Relaxed structures: amorphous SiO2/HfO2 with an oxide layer of 75% Ra and 25% Sc

Each slab has the added oxide between SiO2 below and HfO2 above. Learned potentials melted, quenched and relaxed it. DFT then relaxed only its middle, for up to 12 steps.

A slab (Hf24O105Ra6Sc2Si24), relaxed in r2SCAN:
161
Lattice="10.5 0 0 0 10.5 0 0 0 29" pbc="T T F"
O 7.79 6.24 5.019
O 10.41 6.859 5.009
O 4.939 6.402 5.07
O 6.233 4.165 5.244
O 9.533 4.225 5.349
O 2.525 7.428 5.394
O 0.733 9.463 5.38
O 2.498 0.951 5.559
O 7.831 2.153 5.641
Si 6.339 5.727 5.574
Si 9.263 5.832 5.601
O 10.414 1.648 5.665
Si 0.988 7.881 5.729
O 5.089 1.95 5.803
Si 1.001 0.464 6.007
Si 6.422 2.822 6.111
Si 9.294 2.764 6.075
Si 3.802 6.824 6.186
Si 3.625 1.691 6.47
O 2.949 3.075 6.957
O 3.467 5.588 7.219
O 6.349 5.993 7.181
O 9.305 6.053 7.226
O 4.55 7.909 7.151
O 0.857 7.606 7.331
O 0.977 0.293 7.612
O 1.061 4.887 7.568
O 3.947 0.714 7.704
O 9.174 3.035 7.698
O 6.599 3.22 7.698
O 7.126 8.416 7.655
Si 2.572 4.368 7.831
Si 5.906 7.375 7.886
Si 0.24 6.236 7.961
O 9.079 9.995 8.344
O 6.504 0.295 8.449
Si 7.905 3.385 8.675
Si 7.565 9.588 8.674
Si 0.035 0.096 8.937
Si 4.968 0.468 8.933
O 2.914 4.166 9.365
O 5.63 7.214 9.488
O 7.975 4.687 9.646
O 0.051 6.412 9.559
O 10.182 1.417 9.829
O 7.754 2.218 9.805
O 4.762 9.642 9.845
O 4.661 1.759 9.882
O 0.917 9.745 10.003
O 7.34 9.021 10.178
Si 5.771 8.513 10.498
Si 8.918 1.694 10.849
Si 2.572 4.42 10.905
O 0.956 4.477 11.11
Si 0.098 5.848 11.069
Si 8.179 4.357 11.236
O 2.734 8.465 11.235
Si 3.961 1.78 11.327
O 3.162 5.832 11.418
Si 1.812 9.821 11.412
O 2.923 0.568 11.514
O 9.184 3.146 11.63
O 3.155 3.148 11.685
O 9.088 5.664 11.709
O 8.482 0.603 11.867
O 6.828 4.176 12.137
O 0.828 6.878 12.07
Si 2.479 7.163 12.127
O 5.707 8.308 12.057
O 5.247 1.846 12.367
Ra 8.994 8.707 12.668
O 0.922 9.777 12.711
Si 5.998 3.102 13.143
O 3.005 7.254 13.609
O 4.892 3.946 13.921
Ra 5.447 6.567 13.96
Ra 5.712 10.358 14.296
O 6.921 2.562 14.362
Ra 9.347 4.304 14.582
O 9.58 6.977 14.812
O 7.178 8.432 15
Ra 2.495 2.704 15.582
Ra 1.5 7.493 15.629
Sc 5.893 3.85 15.873
O 3.867 0.116 16.031
O 7.3 5.262 16.028
O 0.743 4.719 16.123
Sc 8.309 7.369 16.147
O 4.17 4.704 16.252
O 9.111 8.833 17.732
O 5.906 0.949 17.796
O 1.973 1.05 17.809
O 9.202 6.227 17.794
O 9.243 0.882 17.919
O 5.949 3.592 17.871
O 9.206 3.698 17.932
O 2.297 6.245 17.886
O 2.125 8.995 17.907
O 5.773 8.956 17.926
Hf 4.033 10.276 17.938
O 2.289 3.692 18.039
O 5.747 6.157 18.046
Hf 0.511 4.938 18.105
Hf 7.523 5.035 18.296
Hf 3.963 5.056 18.256
Hf 7.48 10.264 18.338
Hf 0.465 10.331 18.375
O 3.982 1.231 19.424
Hf 5.757 2.308 19.438
Hf 9.259 7.576 19.445
Hf 2.226 2.321 19.477
Hf 9.235 2.371 19.463
Hf 2.262 7.63 19.451
Hf 5.689 7.619 19.471
O 0.481 6.488 19.579
O 7.544 6.496 19.725
O 0.464 1.19 19.83
O 7.498 1.204 19.762
O 3.957 6.5 19.757
O 3.968 9.006 19.846
O 0.47 3.715 19.865
O 4.089 3.725 19.883
O 7.498 3.741 19.918
O 0.409 9.008 19.904
O 7.526 9.018 19.913
O 2.242 2.599 21.576
O 5.74 2.598 21.576
O 9.241 2.599 21.577
O 2.239 7.849 21.577
O 5.741 7.849 21.579
O 9.241 7.849 21.579
O 2.244 5.124 21.769
O 5.741 5.123 21.773
O 9.242 5.122 21.776
O 2.242 10.374 21.772
O 5.744 10.373 21.772
O 9.241 10.373 21.777
Hf 0.493 4.01 22.06
Hf 3.992 4.009 22.061
Hf 7.49 4.01 22.061
Hf 0.492 9.259 22.064
Hf 3.992 9.261 22.061
Hf 7.491 9.259 22.066
Hf 2.243 1.346 23.159
Hf 5.742 1.344 23.159
Hf 9.242 1.345 23.161
Hf 2.243 6.594 23.159
Hf 5.741 6.594 23.162
Hf 9.243 6.594 23.162
O 0.492 2.636 23.53
O 3.991 2.638 23.532
O 7.488 2.637 23.532
O 0.492 7.884 23.534
O 3.988 7.888 23.531
O 7.491 7.887 23.537
O 0.492 0.197 23.586
O 3.993 0.198 23.586
O 7.491 0.197 23.59
O 0.495 5.445 23.585
O 3.992 5.447 23.588
O 7.49 5.448 23.586

A slab (Hf24O105Ra6Sc2Si24), relaxed in r2SCAN:
161
Lattice="10.5 0 0 0 10.5 0 0 0 30" pbc="T T F"
O 7.074 5.351 5.432
O 8.519 3.264 5.503
O 4.987 6.878 5.592
O 9.658 9.838 5.624
O 0.181 1.954 5.772
O 0.359 4.674 5.784
O 10.15 7.222 5.795
O 5.812 2.971 5.871
O 3.707 4.437 5.907
O 2.232 6.563 5.862
O 7.643 7.976 5.873
Si 7.146 3.866 6.101
Si 6.57 6.749 6.083
Si 9.993 3.36 6.195
Si 3.713 6.039 6.255
Si 9.18 8.419 6.3
Si 0.029 0.477 6.423
Si 0.732 6.16 6.364
O 3.584 1.677 6.515
Si 4.358 3.107 6.604
O 1.559 10.446 6.632
Si 2.772 0.63 7.474
O 7.267 3.893 7.725
O 6.54 6.491 7.671
O 9.819 3.483 7.806
O 9.779 0.637 7.868
O 3.912 6.239 7.859
O 9.44 8.628 7.919
O 0.684 6.24 7.994
O 3.672 9.899 8.075
O 4.418 3.445 8.175
O 2.139 1.494 8.702
Si 8.556 4.02 8.68
Si 5.299 6.483 8.683
Si 9.726 9.904 8.944
O 8.817 5.601 9.003
Si 10.348 5.998 9.379
O 5.608 5.103 9.612
Si 4.899 3.651 9.691
Si 3.755 9.888 9.733
O 0.601 10.143 9.806
O 5.376 7.528 9.914
O 8.561 9.974 9.991
Si 1.519 0.971 10.092
O 8.407 3.292 10.096
O 0.586 4.711 10.072
O 5.271 10.304 10.071
O 5.686 2.362 10.335
O 3.155 8.466 10.274
O 10.105 7.106 10.565
O 2.863 0.355 10.72
O 3.634 3.858 10.689
O 0.945 2.2 10.936
Si 4.298 7.688 11.133
Si 5.77 0.93 11.153
Si 0.702 3.748 11.367
Si 8.376 3.966 11.585
O 8.056 5.556 11.578
Si 8.359 9.79 11.61
O 3.563 6.347 11.669
O 7.895 8.201 11.714
O 7.157 0.393 11.78
Si 8.925 6.936 11.818
Si 3.35 4.757 12.004
O 9.846 3.747 12.242
O 7.314 3.148 12.425
O 1.809 4.402 12.352
O 4.692 8.612 12.399
O 4.8 0.889 12.46
O 9.528 10.064 12.642
Ra 1.343 8.371 12.899
O 9.713 6.864 13.181
O 4.249 4.421 13.277
Si 4.564 10.007 13.398
Hf 6.026 3.693 13.754
O 3.095 10.08 14.028
O 5.709 9.882 14.493
O 6.908 4.9 14.918
O 6.064 2.283 15.021
Ra 8.151 0.435 15.149
O 1.837 6.742 15.355
Ra 6.071 7.439 15.401
Ra 9.923 5.535 15.571
Ra 3.701 1.45 16.05
O 8.154 8.611 16.245
Sc 3.046 5.596 16.426
O 1.611 4.106 16.544
Sc 6.589 3.574 16.581
O 4.582 4.095 16.644
O 8.507 3.192 16.825
Ra 1.383 8.761 17.196
O 3.886 7.486 17.255
O 5.969 2.134 18.002
O 9.867 7.42 18.047
O 9.647 10.26 18.067
O 6.528 7.391 18.175
Hf 8.287 8.675 18.242
O 3.473 10.193 18.163
O 6.488 9.974 18.252
O 10.115 4.937 18.372
Hf 1.356 3.812 18.486
O 6.686 4.59 18.459
O 3.092 5.061 18.462
Hf 4.907 8.681 18.563
O 2.854 2.392 18.651
Hf 4.683 3.56 18.808
Hf 8.649 3.555 18.777
O 10.475 2.414 18.96
O 1.439 7.419 19.708
Hf 9.883 0.668 19.81
Hf 6.47 0.871 19.754
Hf 6.642 6.161 19.843
Hf 10.1 6.407 19.804
Hf 3.182 0.755 19.861
O 8.152 1.987 19.882
Hf 3.013 6.313 20.025
O 8.292 7.363 20.019
O 4.755 7.358 20.059
O 4.814 2.064 20.216
O 1.309 10.482 20.228
O 4.813 10.008 20.332
O 8.233 10.018 20.313
O 1.347 4.847 20.352
O 4.849 4.844 20.363
O 8.375 4.875 20.357
O 3.055 0.76 22.001
O 6.56 0.756 22
O 10.058 0.759 22.004
O 3.055 6.01 22.002
O 6.56 6.007 21.998
O 10.061 6.008 21.998
O 3.058 3.481 22.197
O 6.558 3.479 22.191
O 10.059 3.48 22.199
O 3.057 8.732 22.2
O 6.559 8.729 22.194
O 10.057 8.731 22.194
Hf 1.309 4.596 22.486
Hf 4.808 4.595 22.482
Hf 8.309 4.594 22.48
Hf 1.306 9.846 22.486
Hf 4.809 9.844 22.483
Hf 8.309 9.846 22.485
Hf 3.058 2.008 23.586
Hf 6.558 2.009 23.584
Hf 10.058 2.008 23.59
Hf 3.057 7.259 23.587
Hf 6.559 7.257 23.584
Hf 10.057 7.257 23.584
O 1.308 0.714 23.961
O 4.808 0.712 23.955
O 8.309 0.713 23.96
O 1.309 3.156 24.014
O 4.809 3.154 24.009
O 8.305 3.156 24.011
O 1.306 5.963 23.961
O 4.81 5.961 23.956
O 8.309 5.963 23.953
O 1.305 8.406 24.012
O 4.809 8.403 24.01
O 8.307 8.405 24.011

A slab (Hf24O105Ra6Sc2Si24), relaxed in r2SCAN:
161
Lattice="10.5 0 0 0 10.5 0 0 0 30" pbc="T T F"
O 1.726 0.815 5.386
O 8.563 4.352 5.44
O 8.873 7.211 5.519
O 9.904 9.843 5.507
O 4.494 1.259 5.585
O 7.326 1.817 5.71
O 9.898 2.016 5.744
O 2.766 3.223 5.767
Si 0.227 0.651 6.048
O 5.592 3.574 5.991
O 6.58 5.995 6.048
Si 2.967 1.622 6.078
Si 8.563 2.838 6.125
Si 8.208 5.837 6.096
Si 5.797 2.002 6.253
O 1.761 5.754 6.272
Si 9.53 8.482 6.335
Si 2.728 4.519 6.721
Si 5.654 4.928 6.857
O 0.451 7.987 6.889
O 4.114 5.325 6.982
Si 1.43 6.865 7.423
O 8.553 8.902 7.548
O 0.432 0.506 7.664
O 2.876 1.287 7.672
O 8.455 3.114 7.739
O 8.64 5.703 7.666
O 5.712 1.647 7.824
O 2.188 3.916 8.136
O 2.737 7.598 8.053
O 6.353 4.644 8.303
O 4.354 9.662 8.373
Si 7.969 4.474 8.513
Si 1.719 0.686 8.647
O 0.811 6.047 8.675
Si 5.361 0.377 8.792
Si 8.082 9.222 9.046
O 6.681 10.021 8.966
Si 3.234 8.729 9.075
O 2.015 9.755 9.337
Si 1.682 4.867 9.353
O 7.867 7.767 9.832
O 1.56 1.664 9.944
O 8.107 4.982 10.022
O 9.012 10.221 9.957
O 4.895 1.075 10.163
O 0.612 4.061 10.228
O 3.048 5.297 10.177
O 5.692 6.296 10.255
O 3.658 7.924 10.429
Si 7.317 6.367 10.508
Si 4.168 6.416 10.802
Si 0.762 2.63 10.977
Si 8.781 0.716 11.249
O 7.302 1.388 11.258
O 9.826 1.973 11.257
Si 5.691 1.371 11.552
O 7.624 6.16 12.075
O 5.167 2.756 12.176
O 1.619 3.09 12.321
O 4.077 5.927 12.332
Sc 3.648 3.951 12.397
O 5.331 0.125 12.496
O 9.059 10.405 12.605
O 6.158 8.097 12.822
Si 7.332 7.077 13.366
O 8.662 7.989 13.593
Si 5.738 9.486 13.562
Si 1.359 3.728 14.037
Si 8.681 9.583 13.966
O 3.004 3.875 14.245
O 0.66 5.146 14.217
O 7.117 10.02 14.32
O 4.561 9.215 14.579
O 7.061 6.239 14.686
O 0.563 2.57 14.758
Ra 3.084 7.043 14.829
O 9.737 9.737 15.115
Ra 8.616 3.621 15.201
Ra 10.031 7.357 16.434
O 4.698 6.061 16.481
Ra 0.676 0.687 16.579
Ra 4.883 3.502 16.585
Sc 6.533 6.661 16.737
Ra 5.343 10.329 16.816
O 7.548 1.824 16.975
O 2.061 8.612 17.032
O 7.882 5.24 17.105
O 7.414 8.448 17.188
O 3.216 1.53 17.377
O 9.214 10.323 18.738
O 9.181 3.429 18.807
Hf 7.922 1.759 18.913
O 1.219 6.739 18.934
O 6.461 6.662 18.907
O 9.04 6.992 18.949
O 6.582 3.431 18.994
O 1.395 3.499 19.041
O 3.889 3.702 18.971
Hf 2.402 8.629 18.96
O 6.678 0.031 19.069
O 1.444 0.059 19.07
Hf 7.895 8.763 19.145
Hf 2.641 1.85 19.222
Hf 7.959 5.109 19.158
O 4.061 9.734 19.336
O 3.712 7.069 19.419
Hf 2.644 5.263 19.556
Hf 5.286 3.439 20.547
Hf 10.455 3.375 20.497
Hf 5.347 6.772 20.546
Hf 10.414 6.954 20.522
Hf 10.471 10.448 20.49
Hf 5.381 0.046 20.582
O 9.337 1.644 20.57
O 4.138 1.688 20.555
O 9.373 5.154 20.683
O 9.29 8.727 20.75
O 1.368 8.621 20.88
O 6.404 8.627 20.877
O 1.346 1.728 21.009
O 6.614 1.737 20.999
O 4.113 5.143 20.971
O 6.66 5.153 20.969
O 1.363 5.198 21.056
O 0.199 3.426 22.652
O 5.449 3.426 22.659
O 0.197 6.927 22.654
O 5.446 6.928 22.659
O 0.196 10.425 22.654
O 5.445 10.427 22.659
O 2.728 3.427 22.852
O 7.976 3.427 22.856
O 2.725 6.926 22.853
O 7.974 6.929 22.857
O 2.724 10.427 22.853
O 7.974 10.427 22.856
Hf 1.613 1.677 23.136
Hf 6.863 1.678 23.144
Hf 1.615 5.175 23.137
Hf 6.864 5.177 23.143
Hf 1.612 8.676 23.137
Hf 6.861 8.678 23.146
Hf 4.199 3.425 24.243
Hf 9.451 3.426 24.24
Hf 4.197 6.925 24.243
Hf 9.45 6.927 24.24
Hf 4.196 10.426 24.244
Hf 9.45 10.426 24.24
O 0.245 1.677 24.608
O 5.494 1.676 24.616
O 0.246 5.174 24.608
O 5.494 5.176 24.613
O 0.245 8.677 24.611
O 5.493 8.676 24.618
O 3.052 1.677 24.666
O 8.305 1.678 24.669
O 3.053 5.176 24.667
O 8.306 5.179 24.668
O 3.052 8.676 24.665
O 8.305 8.679 24.669

A slab (Hf24O105Ra6Sc2Si24), relaxed in r2SCAN:
161
Lattice="10.5 0 0 0 10.5 0 0 0 29" pbc="T T F"
O 9.453 1.031 5.034
O 2.692 1.472 5.047
O 0.976 9.902 5.026
O 9.105 8.671 5.233
O 3.424 9.337 5.219
O 3.265 4.152 5.269
O 4.354 6.725 5.292
O 8.498 3.562 5.416
Si 9.963 10.041 5.546
Si 2.359 10.477 5.641
O 0.69 3.065 5.665
O 5.934 4.643 5.704
Si 9.647 2.476 5.829
Si 2.338 2.895 5.797
O 8.193 6.123 5.76
Si 4.397 5.188 5.907
Si 4.208 8.184 6.039
Si 7.524 4.675 6.144
O 5.645 8.907 6.318
Si 8.807 7.499 6.366
O 10.143 7.243 7.229
O 9.979 10.101 7.168
O 2.252 0.192 7.273
O 9.347 2.107 7.392
O 2.799 2.696 7.353
O 3.351 7.867 7.392
O 7.481 0.161 7.52
O 3.961 5.355 7.476
O 7.769 8.031 7.473
Si 6.704 9.219 7.503
O 7.533 4.379 7.731
Si 9.003 0.622 7.949
Si 2.952 1.328 8.218
Si 3.072 6.487 8.228
O 1.5 6.109 8.361
O 4.458 0.77 8.482
Si 10.486 6.593 8.659
O 6.006 9.225 8.974
O 9.536 5.356 9.058
Si 8.06 4.664 9.228
O 9.233 0.462 9.495
O 2.308 1.564 9.685
O 3.737 6.8 9.693
Si 5.088 10.361 9.677
O 7.052 5.76 9.936
O 10.338 7.657 9.892
O 8.078 3.407 10.193
O 2.621 4.25 10.407
O 0.239 3.027 10.489
O 4.091 9.371 10.546
Si 1.784 2.821 10.554
O 5.702 0.957 10.684
Sc 9.142 1.851 10.771
Si 4.185 7.769 10.889
Si 6.969 6.352 11.423
Si 9.865 7.788 11.436
O 5.662 7.348 11.507
O 8.395 7.111 11.738
O 7.786 0.447 11.995
Si 3.028 4.218 12.001
O 9.86 9.28 11.983
O 3.094 7.649 12.092
Si 6.274 1.048 12.221
O 2.341 2.71 12.167
O 4.585 4.296 12.224
O 0.484 6.989 12.329
O 10.085 1.254 12.523
O 6.901 5.234 12.638
O 6.557 2.615 12.659
Ra 9.926 4.302 12.938
O 2.267 5.299 12.938
Si 9.147 10.493 12.866
Si 1.966 6.919 13.037
O 5.355 0.257 13.222
Si 5.884 4.017 13.153
Ra 2.651 10.489 13.265
O 8.716 9.969 14.286
O 2.05 7.671 14.433
O 5.546 3.997 14.712
Ra 6.319 8.796 14.773
O 9.975 2.789 14.908
O 0.025 5.677 15.064
O 1.637 0.416 15.576
O 3.908 9.437 15.582
O 2.238 3.424 15.741
O 7.375 6.417 15.838
O 3.392 5.774 15.977
Ra 9.776 8.175 15.979
Hf 0.695 2.004 16.188
Ra 8.159 3.797 16.293
Hf 1.335 5.199 16.347
Hf 4.176 3.826 16.394
Hf 3.183 7.74 16.38
O 4.546 1.91 16.681
Sc 3.237 0.344 17
O 1.421 7.075 17.238
O 9.67 1.33 17.32
O 4.991 7.692 17.426
O 0.134 4.193 17.57
O 5.534 4.806 17.74
Hf 6.792 6.542 17.659
O 7.461 8.477 17.75
O 1.759 1.523 18.013
O 2.858 8.979 18.055
O 3.116 4.002 18.287
O 8.406 5.713 18.565
O 9.967 8.337 18.602
Ra 6.592 1.449 18.716
O 3.994 0.483 19.015
Hf 10.272 1.315 19.204
Hf 1.309 8.106 19.208
Hf 4.576 8.443 19.274
O 8.931 2.928 19.426
Hf 9.896 4.66 19.382
Hf 2.987 2.106 19.546
Hf 4.359 5.077 19.464
O 3.289 6.852 19.52
Hf 8.253 8.757 19.529
O 8.728 0.072 19.587
O 5.851 6.682 19.777
O 0.584 6.348 19.941
O 6.158 9.615 19.867
O 0.929 10.093 19.912
O 0.971 2.96 19.959
O 4.785 3.114 19.993
O 2.237 1.314 21.517
O 7.488 1.314 21.518
O 2.237 4.808 21.515
O 7.486 4.81 21.519
O 2.236 8.313 21.512
O 7.485 8.312 21.517
O 4.959 1.309 21.706
O 10.209 1.317 21.713
O 4.959 4.806 21.711
O 10.207 4.812 21.71
O 4.957 8.308 21.709
O 10.208 8.313 21.712
Hf 0.827 3.065 22.001
Hf 6.077 3.058 21.999
Hf 0.822 6.562 21.996
Hf 6.073 6.558 22
Hf 0.824 10.064 21.998
Hf 6.074 10.059 21.999
Hf 3.491 1.308 23.1
Hf 8.74 1.313 23.104
Hf 3.488 4.806 23.1
Hf 8.739 4.811 23.103
Hf 3.486 8.307 23.097
Hf 8.736 8.311 23.102
O 2.196 3.062 23.476
O 4.638 3.055 23.525
O 7.445 3.062 23.476
O 9.888 3.064 23.529
O 2.192 6.563 23.468
O 4.633 6.556 23.524
O 7.441 6.565 23.475
O 9.884 6.561 23.525
O 2.193 10.059 23.471
O 4.635 10.058 23.521
O 7.443 10.062 23.474
O 9.885 10.063 23.524

A slab (Hf24O105Ra6Sc2Si24), relaxed in r2SCAN:
161
Lattice="10.5 0 0 0 10.5 0 0 0 30" pbc="T T F"
O 9.097 1.572 5.296
O 8.231 4.339 5.384
O 7.171 6.848 5.386
O 8.261 9.441 5.441
O 0.413 10.182 5.685
Si 9.341 0.075 5.947
O 3.192 10.084 6.037
Si 8.939 3.014 6.088
O 5.529 4.785 6.056
Si 7.1 5.345 6.066
Si 7.196 8.347 6.074
O 5.653 8.899 6.091
O 5.599 0.946 6.27
O 2.897 3.779 6.509
O 10.487 3.394 6.599
Si 4.717 10.113 6.657
Si 1.708 10.411 6.669
O 1.726 1.472 7.107
O 7.702 2.66 7.111
Si 4.393 4.19 7.115
Si 1.526 3.075 7.173
Si 6.295 1.896 7.408
O 9.164 0.213 7.565
O 7.541 5.536 7.626
O 7.702 8.119 7.603
O 5.116 2.912 7.811
O 1.435 9.415 7.925
O 4.138 5.215 8.348
O 4.487 10.1 8.266
O 6.744 0.899 8.6
Si 7.386 6.855 8.57
O 1.603 3.578 8.706
Si 8.28 0.438 8.885
O 5.848 6.997 9.069
O 9.063 1.655 9.58
Si 5.124 5.598 9.611
Si 1.515 9.44 9.551
O 8.479 6.861 9.731
Si 4.357 10.264 9.886
O 0.935 8.013 9.994
O 8.139 9.751 9.986
O 0.726 0.252 10.126
O 6.388 4.601 10.067
O 2.991 9.46 10.184
Si 1.383 3.898 10.256
O 4.185 1.267 10.475
O 0.947 5.429 10.483
Si 10.245 1.428 10.646
O 5.564 9.5 10.655
O 0.279 2.916 10.89
O 2.74 3.448 10.956
O 4.282 5.611 10.997
Si 0.901 6.902 11.153
Si 7.073 9.537 11.211
Si 8.532 6.929 11.341
Si 7.112 4.347 11.524
Si 3.421 2.125 11.676
O 7.582 2.826 11.711
O 8.34 5.377 11.796
O 7.467 8.067 11.846
O 9.996 7.234 11.909
O 9.569 1.004 12.057
O 7.153 0.24 12.305
O 2.045 7.024 12.271
O 4.544 3.075 12.441
Si 4.548 4.707 12.37
O 2.509 1.295 12.644
Si 8.102 1.55 12.611
O 6.131 4.912 12.704
O 3.723 5.418 13.557
Si 2.228 6.174 13.655
O 1.17 5.049 13.986
O 8.327 1.982 14.113
Ra 0.627 0.669 14.412
Ra 9.196 4.789 14.83
O 2.484 7.219 14.861
O 10.205 8.59 14.99
Ra 5.154 7.865 15.337
O 7.712 6.791 15.603
O 7.133 9.63 15.739
Sc 1.168 7.979 16.145
Hf 8.563 8.418 16.076
Ra 6.825 1.553 16.302
Ra 2.8 4.415 16.407
O 1.911 9.801 16.434
O 1.402 2.095 16.787
O 0.565 6.103 16.862
O 8.95 3.233 17.089
O 4.49 9.853 17.251
O 4.188 2.178 17.415
O 4.352 6.38 17.358
O 9.597 0.335 17.501
Hf 2.853 0.674 17.53
O 9.64 8.144 17.797
Hf 10.249 2.216 18.022
Hf 0.076 6.356 18.735
O 6.435 0.755 18.944
O 6.443 7.862 18.853
O 1.25 0.705 18.973
O 0.583 4.284 19.042
O 5.648 4.301 18.966
O 1.263 7.985 18.976
Hf 5.245 9.553 19.013
Hf 10.281 9.671 18.965
Hf 4.995 6.193 19.145
Sc 5.009 2.458 19.331
O 3.765 0.42 19.553
O 9.114 1.709 19.774
O 8.918 6.604 19.82
O 4.067 8.154 19.946
O 3.179 5.759 20.003
Ra 8.067 4.183 20.195
O 3.263 2.821 20.278
O 8.809 9.489 20.287
Hf 7.585 0.748 20.606
Hf 1.899 4.274 20.602
Hf 7.511 7.792 20.589
Hf 2.222 1.006 20.706
Hf 2.325 7.696 20.658
O 6.266 6.257 21.047
O 6.296 2.311 21.07
O 0.939 6.128 21.062
O 1.299 9.569 21.056
O 6.311 9.555 21.058
O 0.932 2.519 21.176
O 2.23 0.802 22.749
O 7.482 0.81 22.756
O 2.232 4.306 22.75
O 7.482 4.3 22.756
O 2.231 7.804 22.754
O 7.481 7.804 22.755
O 4.954 0.805 22.945
O 10.203 0.804 22.945
O 4.954 4.303 22.949
O 10.204 4.305 22.947
O 4.955 7.803 22.95
O 10.203 7.805 22.948
Hf 0.818 2.555 23.231
Hf 6.071 2.554 23.241
Hf 0.819 6.055 23.237
Hf 6.068 6.053 23.239
Hf 0.819 9.555 23.235
Hf 6.069 9.556 23.236
Hf 3.482 0.803 24.334
Hf 8.735 0.804 24.339
Hf 3.482 4.302 24.337
Hf 8.734 4.303 24.34
Hf 3.483 7.803 24.338
Hf 8.733 7.804 24.339
O 2.188 2.555 24.704
O 7.439 2.557 24.719
O 2.188 6.054 24.712
O 7.439 6.055 24.712
O 2.188 9.558 24.709
O 7.439 9.558 24.709
O 4.63 2.552 24.763
O 9.882 2.553 24.76
O 4.63 6.052 24.763
O 9.881 6.054 24.763
O 4.629 9.553 24.76
O 9.881 9.554 24.763

A slab (Hf24O105Ra6Sc2Si24), relaxed in r2SCAN:
161
Lattice="10.5 0 0 0 10.5 0 0 0 30" pbc="T T F"
O 8.393 4.509 5.301
O 8.244 7.063 5.291
O 7.973 9.884 5.376
O 0.347 5.81 5.513
O 7.394 2.097 5.644
O 5.726 4.216 5.776
O 3.001 4.612 5.805
Si 9.213 5.822 5.828
O 9.852 1.128 5.979
Si 7.237 3.66 6.08
Si 8.273 8.459 6.133
Si 8.248 0.815 6.152
O 0.649 3.451 6.223
Si 1.443 4.853 6.316
O 4.195 2.248 6.412
Si 4.308 3.884 6.5
O 9.821 8.393 6.569
Si 0.405 1.994 6.86
O 1.873 1.411 7.11
O 1.326 9.439 7.379
Si 3.43 1.327 7.5
O 9.158 5.789 7.455
O 7.431 8.527 7.548
O 3.8 10.243 7.605
O 7.784 0.582 7.706
O 7.485 3.846 7.693
O 1.698 5.361 7.846
Si 0.031 8.687 7.972
O 4.382 4.26 8.103
O 3.086 7.684 8.167
Si 2.68 9.255 8.227
O 10.147 2.132 8.255
Si 8.338 4.94 8.551
Si 7.905 9.722 8.587
Si 1.965 6.646 8.786
O 0.535 7.417 8.842
O 9.495 9.501 8.916
O 3.798 1.893 8.972
Si 4.321 3.326 9.412
O 7.266 5.792 9.415
O 9.359 4.286 9.565
Si 9.807 2.757 9.7
O 2.573 9.62 9.841
O 5.844 3.499 9.908
O 7.12 9.514 9.969
O 2.398 6.257 10.315
O 8.605 1.886 10.385
Si 6.275 4.993 10.4
O 3.325 3.86 10.552
O 4.978 5.886 10.712
O 0.497 2.934 10.774
Si 3.482 5.37 11.155
O 2.158 1.153 11.447
Si 2.699 10.12 11.398
Si 7.553 9.09 11.509
O 7.114 4.534 11.711
O 9.03 8.466 11.67
Si 8.612 1.351 11.918
Si 0.936 1.99 11.996
O 4.221 10.353 11.979
O 7.707 0.091 12.214
O 10.172 0.926 12.161
O 5.682 2.132 12.182
O 6.497 8.268 12.374
O 1.804 9.247 12.425
Si 6.724 3.277 12.677
O 3.442 5.229 12.753
Sc 10.32 9.343 12.942
Si 4.83 0.966 13.019
O 8.167 2.539 12.953
O 1.094 2.661 13.437
Ra 8.34 6.245 13.627
O 3.663 1.878 13.735
O 0.088 5.077 13.946
O 6.136 3.982 13.978
O 5.644 0.294 14.206
Hf 4.039 3.746 14.211
O 10.205 7.969 14.297
Sc 5.955 8.8 14.288
Si 0.817 3.853 14.589
Ra 2.095 7.007 14.619
O 9.949 10.494 14.664
O 2.329 4.278 15.074
O 4.589 7.726 15.059
O 7.592 8.354 15.312
Ra 1.847 0.686 15.807
O 0.171 3.133 15.9
Hf 9.376 9.069 15.871
O 4.708 3.489 16.025
Ra 7.921 2.55 16.068
O 8.157 5.527 16.278
O 0.676 8.681 16.911
Ra 5.505 6.24 17.065
O 8.565 10.422 17.171
O 2.517 2.461 17.59
O 0.607 5.683 17.762
Hf 4.522 2.918 17.902
Hf 9.081 5.785 17.91
Hf 0.767 3.499 18.005
O 6.452 3.672 18.071
O 0.09 1.615 18.292
O 4.968 1.014 18.473
O 9.217 3.927 18.624
O 2.907 6.82 18.696
Hf 1.086 7.723 18.676
O 9.311 7.729 18.697
Hf 9.152 0.432 18.942
O 3.864 4.442 18.861
O 5.832 8.124 18.968
O 2.395 9.134 19.285
O 7.563 5.845 19.352
O 7.87 1.855 19.49
Hf 7.37 3.83 19.823
O 1.427 3.719 19.88
Hf 7.596 7.865 19.927
Ra 2.256 1.053 19.98
Hf 4.075 8.197 19.956
Hf 6.11 0.827 20.054
O 7.655 9.906 20.093
Hf 2.705 5.278 20.18
O 10.426 10.174 20.324
O 5.582 2.801 20.473
O 1.021 6.677 20.607
O 4.428 6.383 20.674
O 4.884 9.889 20.863
O 6.764 7.25 21.62
O 9.089 8.115 21.733
O 8.552 4.012 21.864
O 3.448 4.585 22.12
O 6.079 1.204 22.229
O 5.976 4.651 22.238
O 3.516 8.055 22.244
Hf 9.873 10.115 22.194
O 3.466 1.206 22.279
O 8.786 1.308 22.257
Hf 0.025 6.674 22.445
O 0.694 4.678 22.462
Hf 4.956 2.932 22.615
Hf 5.062 6.465 22.645
Hf 10.124 2.876 22.722
O 0.766 1.019 22.787
O 0.788 8.623 22.992
Hf 4.863 10.145 22.958
Hf 7.637 7.887 23.317
O 5.661 8.413 23.447
Hf 7.548 4.579 23.641
O 8.941 6.311 23.653
Hf 7.416 1.265 23.794
Hf 2.242 4.681 23.765
O 8.376 9.786 23.756
Hf 2.341 1.401 23.926
Hf 2.482 8.028 23.902
O 6.31 3.017 24.123
O 6.511 6.253 24.143
O 3.589 3.002 24.156
O 3.667 6.293 24.164
O 1.212 6.436 24.206
O 8.785 2.935 24.275
O 1.111 3.011 24.327
O 3.043 9.982 24.351
O 5.8 0.322 24.533
